Relaxed structures: Cu4P3Se4

In Cu4P3Se4, one P atom in 12 (site 2 of 3) was replaced by Si, S or As. All runs used one cell of 44 atoms, in which the atoms and the lattice relaxed.

Si substituting for P (site 2 of 3) in Cu4P3Se4 (P-1), 1 in 12, relaxed in r2SCAN:
44
Lattice="-4.8624 6.8689 0.0052 -8.0709 -6.947 -0.068 -3.737 2.4533 9.9026" pbc="T T T"
P -8.003 -2.708 0.201
P -6.416 4.2 0.234
P -4.902 -2.972 0.418
P -3.278 3.966 0.448
Cu -11.72 0.706 0.811
Cu -5.342 0.7 0.897
Se -7.891 1.021 0.879
Se -1.429 1.089 0.919
Cu -3.418 1.606 2.26
Se -8.018 -2.595 2.439
Cu -5.605 -2.762 2.51
Cu -9.639 1.395 2.466
Cu -4.016 4.184 2.539
Se -6.431 4.362 2.484
Se -11.14 -0.437 2.84
Se -4.663 -0.436 2.899
Cu -8.89 -4.748 3.033
Cu -7.205 2.192 3.074
P -12.419 0.829 4.24
P -5.946 0.837 4.271
Se -9.431 2.901 4.287
Se -2.994 2.91 4.277
Se -13.696 -0.572 5.527
Se -7.232 -0.533 5.583
P -10.725 1.521 5.579
P -4.257 1.538 5.606
Cu -9.431 0.204 6.784
Cu -7.828 7.067 6.782
Se -11.993 2.778 6.994
Se -5.514 2.823 7.002
Cu -12.662 -1.758 7.311
Cu -13.51 0.958 7.342
Se -10.249 -1.953 7.379
Cu -6.964 0.95 7.433
Se -8.63 4.904 7.35
Cu -11.028 5.136 7.352
Se -15.242 1.346 8.931
Se -8.765 1.34 8.976
Cu -11.36 1.612 8.997
Cu -4.926 1.659 9.018
P -13.348 -1.548 9.404
P -11.745 5.351 9.44
P -10.231 -1.834 9.62
Si -8.612 5.021 9.638

Si substituting for P (site 2 of 3) in Cu4P3Se4 (P-1), 1 in 12, relaxed in PBEsol:
44
Lattice="-4.7942 6.782 0.0122 -7.9406 -6.8471 -0.0204 -3.7231 2.4052 9.7934" pbc="T T T"
P -7.866 -2.639 0.233
P -6.3 4.173 0.244
P -4.815 -2.933 0.463
P -3.223 3.934 0.501
Cu -5.361 0.619 0.896
Cu -11.636 0.682 0.85
Se -7.81 1.016 0.914
Se -1.427 1.06 0.907
Cu -3.476 1.687 2.133
Cu -9.667 1.551 2.358
Cu -5.549 -2.673 2.538
Se -7.933 -2.531 2.474
Se -6.398 4.341 2.496
Cu -4.019 4.187 2.569
Se -10.961 -0.421 2.852
Se -4.565 -0.436 2.883
Cu -8.829 -4.669 3.029
Cu -7.195 2.173 3.057
P -12.264 0.842 4.231
P -5.894 0.835 4.226
Se -2.956 2.883 4.232
Se -9.28 2.903 4.291
Se -7.159 -0.585 5.519
Se -5.605 6.259 5.513
P -10.566 1.485 5.565
P -4.209 1.491 5.564
Cu -9.234 0.17 6.73
Cu -7.692 6.964 6.759
Se -5.502 2.784 6.93
Se -11.851 2.747 6.962
Cu -12.484 -1.776 7.239
Se -10.103 -1.964 7.303
Se -8.468 4.79 7.303
Cu -10.836 5.022 7.262
Cu -13.181 0.796 7.415
Cu -6.762 0.784 7.453
Se -15.02 1.336 8.86
Se -8.645 1.32 8.876
Cu -11.158 1.627 8.949
Cu -4.813 1.662 8.925
P -13.192 -1.515 9.314
P -11.604 5.283 9.322
P -10.117 -1.843 9.551
Si -8.511 4.907 9.604

S substituting for P (site 2 of 3) in Cu4P3Se4 (P-1), 1 in 12, spin-polarized, relaxed in r2SCAN:
44
Lattice="-4.859 6.8796 0.0007 -7.9642 -6.8867 -0.1869 -3.6225 2.5308 10.0448" pbc="T T T"
P -7.926 -2.638 0.085
P -6.312 4.263 0.213
P -4.782 -2.844 0.312
P -3.241 3.995 0.618
Cu -11.589 0.819 0.802
Se -7.805 1.098 0.764
Se -1.373 1.052 0.992
Cu -5.347 1.051 1.134
Se -7.917 -2.475 2.328
Cu -5.505 -2.696 2.413
Cu -9.517 1.541 2.367
Se -6.406 4.434 2.449
Cu -3.056 1.422 2.653
Cu -3.993 4.273 2.685
Se -10.963 -0.318 2.831
Se -4.625 -0.333 2.908
Cu -8.676 -4.627 3.005
Cu -7.141 2.269 3.077
Se -10.888 -3.87 4.217
P -12.28 0.916 4.213
Se -9.384 2.998 4.236
P -5.916 0.934 4.324
Se -7.215 -0.438 5.602
P -4.166 1.539 5.649
P -10.666 1.624 5.604
Se -5.522 6.263 5.65
Cu -7.817 6.709 6.281
Cu -9.427 0.359 6.891
Se -8.674 4.647 6.904
Se -12.025 2.8 7.001
Cu -13.613 0.958 7.204
Se -5.283 2.756 7.229
Cu -7.081 1.224 7.252
Cu -10.892 5.232 7.326
Cu -12.518 -1.702 7.374
Se -10.094 -1.833 7.475
Cu -11.121 1.709 8.947
Se -8.609 1.556 9.023
Se -14.862 1.489 9.138
Cu -4.474 1.746 9.228
P -11.515 5.483 9.438
P -13.156 -1.466 9.483
P -10.009 -1.674 9.716
S -8.424 5.277 9.851

S substituting for P (site 2 of 3) in Cu4P3Se4 (P-1), 1 in 12, spin-polarized, relaxed in PBEsol:
44
Lattice="-4.7754 6.754 -0.0044 -7.8383 -6.7686 -0.092 -3.6305 2.4274 9.9306" pbc="T T T"
P -7.801 -2.572 0.155
P -6.223 4.182 0.225
P -4.705 -2.796 0.434
P -3.203 3.9 0.62
Se -7.7 1.039 0.822
Cu -11.46 0.734 0.857
Se -1.367 1.013 0.991
Cu -5.252 0.964 1.094
Cu -9.508 1.642 2.291
Se -7.83 -2.388 2.402
Cu -5.449 -2.613 2.521
Cu -3.133 1.561 2.531
Se -6.321 4.369 2.466
Cu -3.94 4.177 2.682
Se -10.738 -0.344 2.87
Se -4.507 -0.346 2.915
Cu -8.602 -4.534 3.045
Cu -7.09 2.199 2.994
P -12.093 0.892 4.221
Se -10.698 -3.786 4.319
P -5.861 0.908 4.278
Se -9.19 2.962 4.287
Se -7.175 -0.482 5.546
Se -5.468 6.086 5.529
P -4.134 1.476 5.617
P -10.49 1.566 5.626
Cu -7.708 6.525 6.26
Cu -9.228 0.317 6.908
Se -8.575 4.462 6.853
Se -11.908 2.752 6.971
Se -5.326 2.725 7.112
Cu -10.79 5.061 7.245
Cu -12.327 -1.702 7.339
Cu -13.34 0.819 7.261
Se -9.943 -1.864 7.453
Cu -6.761 0.858 7.468
Cu -11.003 1.625 8.86
Se -8.505 1.495 8.981
Se -14.736 1.391 9.072
Cu -4.547 1.649 9.053
P -11.424 5.318 9.346
P -13.015 -1.508 9.427
P -9.917 -1.73 9.705
S -8.377 5.081 9.7

As substituting for P (site 2 of 3) in Cu4P3Se4 (P-1), 1 in 12, relaxed in r2SCAN:
44
Lattice="-4.9171 6.9395 0.0114 -8.0247 -6.9214 -0.0549 -3.7725 2.4917 9.9368" pbc="T T T"
P -7.982 -2.656 0.192
P -6.477 4.29 0.223
P -4.875 -2.943 0.432
P -3.274 4.054 0.483
Cu -5.502 0.638 0.914
Cu -11.839 0.849 0.884
Se -7.963 1.09 0.874
Se -1.463 1.098 0.9
Se -7.98 -2.512 2.432
Cu -5.571 -2.763 2.531
Cu -9.637 1.469 2.533
Se -6.45 4.41 2.465
Cu -3.111 1.405 2.598
Cu -4.036 4.205 2.563
Se -4.67 -0.371 2.904
Se -11.163 -0.334 2.858
Cu -8.749 -4.677 3.024
Cu -7.198 2.229 3.036
Se -11.017 -3.918 4.277
P -12.434 0.93 4.27
P -5.965 0.909 4.284
Se -9.449 2.993 4.327
Se -13.729 -0.465 5.555
Se -7.273 -0.474 5.573
P -10.748 1.611 5.621
P -4.282 1.618 5.634
Cu -9.501 0.27 6.834
Cu -7.949 7.206 6.84
Se -12.025 2.873 7.03
Se -5.565 2.876 7.04
Cu -12.683 -1.651 7.339
Cu -13.562 1.076 7.347
Se -8.719 5.027 7.341
Se -10.272 -1.898 7.434
Cu -7.049 1.036 7.389
Cu -11.12 5.281 7.356
Se -15.268 1.447 8.984
Se -8.784 1.399 9.004
Cu -11.353 1.682 9
Cu -4.902 1.677 9.009
P -13.374 -1.457 9.435
P -11.837 5.455 9.451
P -10.257 -1.764 9.675
As -8.684 5.076 9.703

As substituting for P (site 2 of 3) in Cu4P3Se4 (P-1), 1 in 12, relaxed in PBEsol:
44
Lattice="-4.843 6.8421 -0.0034 -7.8941 -6.8174 0.0084 -3.7511 2.4107 9.8144" pbc="T T T"
P -7.844 -2.586 0.234
P -6.369 4.268 0.229
P -4.793 -2.903 0.489
P -3.218 4.012 0.495
Cu -5.413 0.613 0.935
Cu -11.7 0.791 0.883
Se -7.849 1.076 0.902
Se -1.471 1.092 0.905
Cu -9.649 1.577 2.41
Cu -3.295 1.551 2.411
Se -7.901 -2.457 2.48
Se -6.394 4.368 2.478
Cu -5.526 -2.706 2.569
Cu -4.017 4.143 2.558
Se -4.583 -0.4 2.904
Se -10.991 -0.347 2.851
Cu -7.186 2.206 3.035
Cu -8.738 -4.597 3.063
P -12.28 0.923 4.241
P -5.908 0.89 4.245
Se -10.831 -3.842 4.306
Se -9.286 2.966 4.31
Se -7.205 -0.537 5.515
Se -5.666 6.295 5.499
P -10.579 1.543 5.588
P -4.215 1.545 5.589
Cu -7.755 7.042 6.731
Cu -9.284 0.21 6.763
Se -11.873 2.809 6.981
Se -5.522 2.807 6.971
Se -8.569 4.881 7.217
Cu -10.938 5.133 7.242
Cu -12.48 -1.691 7.257
Se -10.105 -1.935 7.351
Cu -6.812 0.838 7.435
Cu -13.21 0.875 7.415
Se -8.658 1.345 8.904
Se -15.043 1.402 8.89
Cu -11.161 1.673 8.951
Cu -4.816 1.684 8.955
P -13.201 -1.461 9.334
P -11.684 5.345 9.318
P -10.136 -1.804 9.598
As -8.584 4.946 9.591
